Relaxed point defects in Zr9N17Li17 (R3m)

Each is one defect in a periodic cell, named by the atoms that it adds and removes. Nearby atoms may have rearranged, and its site needn't be the most stable one. Unless it was free, the lattice is the bulk crystal's, which may come from another functional.

One N vacancy (Li119N118Zr63), relaxed in r2SCAN:
300
Lattice="8.1961 2.8392 0 1.6392 8.5177 0 1.6392 0.9464 46.3129" pbc="T T T"
N 1.64 2.839 0.194
N 4.909 2.846 0.195
N 3.279 5.675 0.199
N 6.56 5.68 0.199
N 1.65 8.522 0.195
N 4.915 8.519 0.199
N 8.195 8.506 0.195
Zr 3.287 1.898 1.472
Zr 1.631 4.736 1.472
Zr 4.904 4.725 1.473
Zr 8.197 4.722 1.472
Zr 3.28 7.587 1.473
Zr 6.571 7.563 1.473
Zr 8.197 10.41 1.45
N 1.637 0.946 2.989
N 3.281 3.784 2.989
N 6.555 3.785 2.971
N 1.641 6.627 2.972
N 4.918 6.625 2.99
N 8.197 6.627 2.989
N 6.559 9.462 2.972
Li 1.64 2.839 3.416
Li 4.924 2.834 3.418
Li 3.276 5.681 3.421
Li 6.557 5.674 3.421
Li 4.922 8.519 3.421
Li 8.198 8.525 3.418
Li 9.829 11.354 3.418
Li 3.275 1.9 4.284
Li 1.635 4.725 4.284
Li 4.91 4.731 4.279
Li 8.204 4.732 4.284
Li 3.282 7.578 4.28
Li 6.561 7.565 4.28
Li 8.196 10.41 4.293
Li 1.64 0.946 5.217
Li 3.278 3.786 5.217
Li 6.556 3.789 5.215
Li 1.643 6.623 5.215
Li 4.918 6.625 5.212
Li 8.196 6.624 5.217
Li 6.554 9.461 5.215
N 1.64 2.839 5.787
N 4.919 2.837 5.783
N 3.279 5.678 5.788
N 6.558 5.678 5.788
N 4.918 8.517 5.788
N 8.198 8.519 5.783
N 9.834 11.357 5.783
Zr 3.279 1.892 7.2
Zr 1.64 4.732 7.2
Zr 4.918 4.733 7.198
Zr 8.196 4.732 7.2
Zr 3.28 7.571 7.198
Zr 6.557 7.571 7.198
Zr 8.197 10.41 7.198
N 1.64 0.946 8.396
N 3.279 3.785 8.396
N 6.557 3.785 8.396
N 1.639 6.625 8.396
N 4.918 6.625 8.397
N 8.196 6.625 8.396
N 6.557 9.464 8.396
Li 1.64 2.839 9.265
Li 4.918 2.839 9.265
Li 3.279 5.679 9.265
Li 6.557 5.678 9.265
Li 4.918 8.517 9.265
Li 8.196 8.518 9.265
Li 9.836 11.356 9.265
Li 1.639 0.946 10.529
Li 3.279 3.785 10.529
Li 6.557 3.786 10.529
Li 1.639 6.625 10.529
Li 4.918 6.625 10.529
Li 8.196 6.625 10.529
Li 6.557 9.464 10.529
N 1.639 2.839 11.397
N 4.918 2.839 11.397
N 3.279 5.678 11.397
N 6.557 5.678 11.397
N 4.918 8.518 11.397
N 8.196 8.518 11.397
N 9.835 11.357 11.397
Zr 3.278 1.893 12.612
Zr 1.639 4.732 12.612
Zr 4.918 4.732 12.612
Zr 8.196 4.732 12.612
Zr 3.278 7.571 12.612
Zr 6.557 7.571 12.612
Zr 8.196 10.41 12.612
N 1.639 0.946 13.819
N 3.278 3.786 13.819
N 6.557 3.786 13.819
N 4.918 6.625 13.819
N 8.196 6.625 13.819
N 6.557 9.464 13.819
N 9.835 9.464 13.819
Li 1.639 2.839 14.698
Li 4.918 2.839 14.698
Li 3.278 5.678 14.698
Li 6.557 5.678 14.698
Li 4.918 8.518 14.698
Li 8.196 8.518 14.698
Li 9.835 11.357 14.698
Li 1.639 0.946 15.955
Li 3.278 3.786 15.955
Li 6.557 3.786 15.955
Li 4.917 6.625 15.955
Li 8.196 6.625 15.955
Li 6.557 9.464 15.955
Li 9.835 9.464 15.955
N 1.639 2.839 16.825
N 4.917 2.839 16.825
N 3.278 5.678 16.825
N 6.557 5.678 16.825
N 4.917 8.518 16.825
N 8.196 8.518 16.825
N 9.835 11.357 16.825
Zr 3.278 1.893 18.039
Zr 1.639 4.732 18.039
Zr 4.917 4.732 18.039
Zr 8.196 4.732 18.039
Zr 3.278 7.571 18.039
Zr 6.557 7.571 18.039
Zr 8.196 10.411 18.039
N 1.639 0.946 19.246
N 3.278 3.786 19.246
N 6.557 3.786 19.246
N 4.917 6.625 19.246
N 8.196 6.625 19.246
N 6.557 9.464 19.246
N 9.835 9.464 19.246
Li 1.639 2.839 20.126
Li 4.917 2.839 20.126
Li 3.278 5.679 20.126
Li 6.557 5.679 20.126
Li 4.917 8.518 20.126
Li 8.196 8.518 20.126
Li 9.835 11.357 20.126
Li 1.639 0.946 21.382
Li 3.278 3.786 21.382
Li 6.557 3.786 21.382
Li 4.917 6.625 21.382
Li 8.196 6.625 21.382
Li 6.557 9.464 21.382
Li 9.835 9.464 21.382
N 1.639 2.839 22.252
N 4.917 2.839 22.252
N 3.278 5.679 22.252
N 6.556 5.679 22.252
N 4.917 8.518 22.252
N 8.196 8.518 22.252
N 9.835 11.357 22.252
Zr 3.278 1.893 23.465
Zr 4.917 4.732 23.465
Zr 8.196 4.732 23.465
Zr 3.278 7.571 23.465
Zr 6.556 7.571 23.465
Zr 9.835 7.571 23.465
Zr 8.196 10.411 23.465
N 1.639 0.947 24.673
N 3.278 3.786 24.673
N 6.556 3.786 24.673
N 4.917 6.625 24.673
N 8.196 6.625 24.673
N 6.556 9.464 24.673
N 9.835 9.464 24.673
Li 1.639 2.839 25.552
Li 4.917 2.839 25.552
Li 3.278 5.679 25.552
Li 6.557 5.679 25.552
Li 4.917 8.518 25.552
Li 8.196 8.518 25.552
Li 9.835 11.357 25.552
Li 1.639 0.946 26.808
Li 3.278 3.786 26.808
Li 6.557 3.786 26.808
Li 4.917 6.625 26.808
Li 8.196 6.625 26.808
Li 6.557 9.464 26.808
Li 9.835 9.464 26.808
N 1.639 2.839 27.679
N 4.917 2.839 27.679
N 3.278 5.679 27.679
N 6.557 5.679 27.679
N 4.917 8.518 27.679
N 8.196 8.518 27.679
N 9.835 11.357 27.679
Zr 3.278 1.893 28.892
Zr 4.917 4.732 28.892
Zr 8.196 4.732 28.892
Zr 3.278 7.571 28.892
Zr 6.557 7.571 28.892
Zr 9.835 7.571 28.892
Zr 8.196 10.411 28.892
N 1.639 0.946 30.1
N 3.278 3.786 30.1
N 6.557 3.786 30.1
N 4.917 6.625 30.1
N 8.196 6.625 30.1
N 6.557 9.464 30.1
N 9.835 9.464 30.1
Li 1.639 2.839 30.978
Li 4.917 2.839 30.978
Li 3.278 5.679 30.978
Li 6.557 5.679 30.978
Li 4.917 8.518 30.978
Li 8.196 8.518 30.978
Li 9.835 11.357 30.978
Li 1.639 0.947 32.234
Li 3.278 3.786 32.234
Li 6.557 3.786 32.234
Li 4.917 6.625 32.234
Li 8.196 6.625 32.234
Li 6.557 9.464 32.234
Li 9.835 9.464 32.234
N 1.639 2.839 33.105
N 4.918 2.839 33.105
N 3.278 5.679 33.105
N 6.557 5.679 33.105
N 4.918 8.518 33.105
N 8.196 8.518 33.105
N 9.835 11.357 33.105
Zr 3.278 1.893 34.318
Zr 4.918 4.732 34.318
Zr 8.196 4.732 34.318
Zr 3.278 7.571 34.318
Zr 6.557 7.571 34.317
Zr 9.835 7.572 34.318
Zr 8.196 10.411 34.318
N 1.639 0.947 35.526
N 3.278 3.786 35.526
N 6.557 3.786 35.526
N 4.918 6.625 35.525
N 8.196 6.625 35.525
N 6.556 9.465 35.525
N 9.835 9.464 35.526
Li 4.917 2.84 36.404
Li 3.278 5.677 36.404
Li 6.559 5.679 36.404
Li 9.837 5.679 36.404
Li 4.917 8.516 36.404
Li 8.195 8.519 36.404
Li 9.835 11.357 36.405
Li 1.64 0.947 37.66
Li 3.278 3.786 37.665
Li 6.556 3.786 37.66
Li 4.917 6.621 37.659
Li 8.2 6.627 37.659
Li 6.554 9.467 37.659
Li 9.835 9.463 37.66
N 4.918 2.838 38.532
N 3.279 5.679 38.532
N 6.559 5.677 38.529
N 9.834 5.679 38.532
N 4.916 8.517 38.529
N 8.197 8.52 38.529
N 9.835 11.357 38.531
Zr 8.197 4.736 39.739
Zr 3.281 7.569 39.739
Zr 6.557 7.571 39.736
Zr 8.193 10.41 39.739
Zr 3.276 1.892 39.751
Zr 4.92 4.73 39.751
Zr 9.836 7.574 39.751
N 4.923 6.624 40.949
N 8.195 6.63 40.949
N 6.554 9.461 40.949
N 1.639 0.947 40.957
N 3.279 3.786 40.954
N 6.557 3.785 40.957
N 9.836 9.464 40.957
Li 4.909 2.819 41.832
Li 3.301 5.681 41.832
Li 6.568 5.698 41.829
Li 9.823 5.697 41.832
Li 4.93 8.498 41.829
Li 8.174 8.517 41.829
Li 9.836 11.357 41.783
Li 1.736 1.002 43.081
Li 3.279 3.786 43.115
Li 6.461 3.842 43.081
Li 4.915 6.628 43.118
Li 8.195 6.62 43.118
Li 9.835 9.353 43.081
Li 6.562 9.465 43.118
N 4.921 2.835 43.962
N 3.281 5.683 43.962
N 6.558 5.674 43.962
N 9.831 5.678 43.962
N 4.913 8.519 43.962
N 8.2 8.521 43.962
Zr 3.267 1.892 45.192
Zr 4.925 4.722 45.192
Zr 6.557 7.571 45.196
Zr 9.841 7.582 45.192
Zr 8.197 4.81 45.254
Zr 3.346 7.532 45.255
Zr 8.129 10.372 45.255
